Relaxed structures: Cu2SiP2

Hydrostatic pressure was applied to Cu2SiP2. The atoms and the lattice relaxed at each pressure.

Cu2SiP2 (Pmmm), unstable to distortion according to a learned potential, relaxed in r2SCAN:
{"group": "Pmmm", "cell": {"a": 3.275, "b": 3.768, "c": 6.14}, "sites": [["Cu", "2s", 0.5, 0, 0.2958], ["P", "1a", 0, 0, 0], ["P", "1h", 0.5, 0.5, 0.5], ["Si", "1f", 0.5, 0.5, 0]]}

Cu2SiP2 (Pmmm), unstable to distortion according to a learned potential, relaxed in PBE:
{"group": "Pmmm", "cell": {"a": 3.276, "b": 3.811, "c": 6.209}, "sites": [["Cu", "2s", 0.5, 0, 0.2962], ["P", "1a", 0, 0, 0], ["P", "1h", 0.5, 0.5, 0.5], ["Si", "1f", 0.5, 0.5, 0]]}

Cu2SiP2 (Pmmm), at 5 GPa, relaxed in r2SCAN:
{"group": "Pmmm", "cell": {"a": 3.195, "b": 3.742, "c": 6.045}, "sites": [["Cu", "2s", 0.5, 0, 0.2961], ["P", "1a", 0, 0, 0], ["P", "1h", 0.5, 0.5, 0.5], ["Si", "1f", 0.5, 0.5, 0]]}

Cu2SiP2 (Pmmm), at 5 GPa, relaxed in PBE:
{"group": "Pmmm", "cell": {"a": 3.177, "b": 3.801, "c": 6.098}, "sites": [["Cu", "2s", 0.5, 0, 0.2971], ["P", "1a", 0, 0, 0], ["P", "1h", 0.5, 0.5, 0.5], ["Si", "1f", 0.5, 0.5, 0]]}

Cu2SiP2 (Pmmm), at 10 GPa, relaxed in r2SCAN:
{"group": "Pmmm", "cell": {"a": 3.132, "b": 3.716, "c": 5.976}, "sites": [["Cu", "2s", 0.5, 0, 0.2963], ["P", "1a", 0, 0, 0], ["P", "1h", 0.5, 0.5, 0.5], ["Si", "1f", 0.5, 0.5, 0]]}

Cu2SiP2 (Pmmm), at 10 GPa, relaxed in PBE:
{"group": "Pmmm", "cell": {"a": 3.093, "b": 3.795, "c": 6.015}, "sites": [["Cu", "2s", 0.5, 0, 0.2981], ["P", "1a", 0, 0, 0], ["P", "1h", 0.5, 0.5, 0.5], ["Si", "1f", 0.5, 0.5, 0]]}

Cu2SiP2 (Pmmm), at 20 GPa, relaxed in r2SCAN:
{"group": "Pmmm", "cell": {"a": 2.726, "b": 3.938, "c": 5.909}, "sites": [["Cu", "2s", 0.5, 0, 0.3053], ["P", "1a", 0, 0, 0], ["P", "1h", 0.5, 0.5, 0.5], ["Si", "1f", 0.5, 0.5, 0]]}

Cu2SiP2 (Pmmm), at 20 GPa, relaxed in PBE:
{"group": "Pmmm", "cell": {"a": 2.724, "b": 3.97, "c": 5.959}, "sites": [["Cu", "2s", 0.5, 0, 0.3058], ["P", "1a", 0, 0, 0], ["P", "1h", 0.5, 0.5, 0.5], ["Si", "1f", 0.5, 0.5, 0]]}
